Computed properties of Mg2PtZn3 (R-3m)

Mg2PtZn3 was built from Mg2AuZn3 (R-3m; itself a constructed crystal) by replacing Au by Pt.

How was it computed?
Our DFT code relaxed the cell in r2SCAN, with our DFT code's soft PAW datasets, plane waves to 500 eV, Gaussian smearing of 0.1 eV. A copy was also relaxed with the hybrid HSE06 (our DFT code), PBEsol (our DFT code) and the machine-learned potential PET-OMat-S.

Computing times, on virtual CPUs of a shared AMD EPYC server
Method | k-points | One run
r2SCAN (our DFT code) | 9×9×9 | 44 s on 1 CPU
PBEsol (our DFT code) | 9×9×9 | 27 s on 1 CPU
SCAN+rVV10 (VASP) | 9×9×9 | not given
r2SCAN+SOC (our DFT code) | 9×9×9 | 72 s on 4 CPUs
HSE06 (our DFT code) | 7×7×7 | 36 s on 4 CPUs
PET-OMat-S | n/a | under 1 s on 1 CPU
One run is the wall time to compute the 6-atom cell from scratch, at fixed geometry with those k-points, plus any analysis of its bands, orbitals and charges, which differs between methods.

HSE06 tends to make a metal's bands too wide and its moments too large, so a GGA is often nearer to measurement. The density of states is a broadened average over interpolated bands, and can be 20% or more from the value at the Fermi level itself.

Where are the atoms?
The crystal is trigonal (R-3m). Its primitive cell in POSCAR format:
Mg2PtZn3
1.0
2.5335 1.4627 4.2867
-2.5335 1.4627 4.2867
0 -2.9254 4.2867
Mg Zn Pt
2 3 1
Direct
0.3709 0.3709 0.3709
0.6291 0.6291 0.6291
0 0 0.5
0.5 0 0
0 0.5 0
0 0 0

What does the calculation predict?
Property | Method and value
Formation energy (eV/atom) | r2SCAN gives −0.481, HSE06 gives −0.485, PBEsol gives −0.446, PET-OMat-S gives −0.433
Volume per atom (Å³) | r2SCAN gives 15.89, HSE06 gives 16.28, PBEsol gives 15.74, PET-OMat-S gives 16.37
Bulk modulus (GPa) | HSE06 gives 95, PBEsol gives 104, PET-OMat-S gives 89
Density of states at E_F (states/eV per atom) | r2SCAN gives 0.25, HSE06 gives 0.23, PBEsol gives 0.26
Shear modulus (GPa) | PBEsol gives 63, PET-OMat-S gives 52
Debye temperature from elasticity (K) | PBEsol gives 375, PET-OMat-S gives 345
Highest phonon at Γ (cm⁻¹) | r2SCAN gives 295, HSE06 gives 289, PBEsol gives 299, PET-OMat-S gives 288

It has no band gap in r2SCAN. It has none in HSE06 either.

What is known of its stability?
At 0 K, r2SCAN finds no imaginary vibration at the zone centre.